Relaxed surfaces of AlOSc3 (Pm-3m)

Miller indices refer to the conventional cell with roughly a = 4.5 Å. A slab's termination, or an adsorbate's site, needn't be the most stable one. Unless it was free, the lattice is the bulk crystal's, which may come from another functional.

A (100) slab (4 Al, 4 O and 12 Sc atoms), relaxed in r2SCAN+rVV10 with the first 10 atoms held:
20
Lattice="4.3609 0 0 0 4.3609 0 0 0 30.1631" pbc="T T F"
Al 0 0 11.811
Sc 2.18 2.18 11.811
Sc 2.18 0 13.991
Sc 0 2.18 13.991
O 2.18 2.18 13.991
Al 0 0 16.172
Sc 2.18 2.18 16.172
Sc 2.18 0 18.352
Sc 0 2.18 18.352
O 2.18 2.18 18.352
Sc 2.18 2.18 7.392
Al 0 0 7.605
Sc 2.18 0 9.593
Sc 0 2.18 9.593
O 2.18 2.18 9.614
Sc 2.18 2.18 20.529
Al 0 0 20.587
Sc 2.18 0 22.705
Sc 0 2.18 22.705
O 2.18 2.18 22.781

A (111) slab (12 Al, 12 O and 36 Sc atoms), relaxed in r2SCAN+rVV10:
60
Lattice="6.1672 0 0 0 10.682 0 0 0 30.0066" pbc="T T F"
O 0 10.676 7.749
Sc 1.548 0.902 8.591
Sc 4.619 0.902 8.591
Sc 3.084 3.534 8.613
Sc 1.51 6.241 8.62
Sc 4.657 6.241 8.62
Sc 0 8.89 8.607
Al 0 3.589 8.781
Al 3.084 8.873 8.805
O 3.084 1.787 9.955
O 0 7.117 9.986
Al 3.084 5.34 11.148
Al 0 0.002 11.233
Sc 1.536 2.666 11.211
Sc 4.632 2.666 11.211
Sc 0 5.341 11.228
Sc 1.542 8.018 11.22
Sc 4.626 8.018 11.22
Sc 3.084 10.676 11.201
O 0 3.56 12.491
O 3.084 8.904 12.494
Sc 0 1.779 13.748
Al 3.084 1.781 13.743
Sc 1.544 4.451 13.741
Sc 4.623 4.451 13.741
Sc 3.084 7.117 13.74
Sc 1.541 9.793 13.748
Sc 4.627 9.793 13.748
Al 0 7.121 13.752
O 0 0 15.009
O 3.084 5.341 14.997
Sc 1.54 0.89 16.266
Sc 4.627 0.89 16.266
Al 0 3.56 16.263
Sc 3.084 3.562 16.259
Sc 1.543 6.23 16.258
Sc 4.624 6.23 16.258
Sc 0 8.906 16.267
Al 3.084 8.902 16.254
O 3.084 1.781 17.516
O 0 7.119 17.512
Sc 3.084 0 18.779
Sc 1.548 2.675 18.796
Sc 4.619 2.675 18.796
Sc 0 5.347 18.806
Al 3.084 5.339 18.774
Sc 1.542 8.005 18.787
Sc 4.625 8.005 18.787
Al 0 0.001 18.858
O 3.084 8.906 20.02
O 0 3.554 20.051
Al 3.084 1.752 21.225
Al 0 7.15 21.202
Sc 0 1.807 21.394
Sc 1.536 4.439 21.416
Sc 4.631 4.439 21.416
Sc 3.084 7.133 21.4
Sc 1.574 9.782 21.386
Sc 4.593 9.782 21.386
O 3.084 5.347 22.258

A (110) slab (5 Al, 5 O and 15 Sc atoms), relaxed in r2SCAN+rVV10:
25
Lattice="4.3609 0 0 0 6.1672 0 0 0 30.3181" pbc="T T F"
Sc 2.18 1.758 7.676
Sc 0 6.098 8.943
O 2.18 0.078 8.951
Al 0 2.966 9.096
Sc 2.18 4.506 10.347
Sc 2.18 1.454 10.651
Sc 0 3.097 12.107
O 2.18 3.097 12.068
Al 0 6.141 12.05
Sc 2.18 4.664 13.579
Sc 2.18 1.587 13.662
Sc 0 0.014 15.159
Al 0 3.104 15.159
O 2.18 6.162 15.159
Sc 2.18 1.587 16.656
Sc 2.18 4.664 16.74
Sc 0 3.097 18.211
O 2.18 3.097 18.25
Al 0 6.141 18.268
Sc 2.18 1.454 19.667
Sc 2.18 4.506 19.971
Al 0 2.966 21.222
O 2.18 0.078 21.368
Sc 0 6.098 21.376
Sc 2.18 1.758 22.642

A (211) slab (6 Al, 6 O and 18 Sc atoms), relaxed in r2SCAN+rVV10 with the first 10 atoms held:
30
Lattice="6.1672 0 0 0 7.5533 0 0 0 24.6918" pbc="T T F"
Sc 1.542 2.518 11.011
Sc 4.625 2.518 11.011
O 0 1.259 11.901
Al 0 5.036 11.901
Sc 3.084 5.036 11.901
Sc 1.542 0 12.791
Sc 4.625 0 12.791
Sc 0 2.518 13.681
Al 3.084 2.518 13.681
O 3.084 6.294 13.681
Sc 1.525 0.062 7.517
Sc 4.642 0.062 7.517
Sc 3.084 2.594 8.259
O 0 6.303 8.341
Al 0 2.463 8.372
Sc 1.508 5.043 9.222
Sc 4.659 5.043 9.222
Al 3.084 0.021 10.053
O 3.084 3.779 10.101
Sc 0 7.532 10.161
Sc 1.545 5.021 14.574
Sc 4.622 5.021 14.574
Al 0 7.548 15.363
O 0 3.775 15.486
Sc 3.084 7.494 15.596
Sc 1.524 2.517 16.499
Sc 4.643 2.517 16.499
O 3.084 1.381 16.953
Al 3.084 4.925 17.047
Sc 0 5.136 17.223
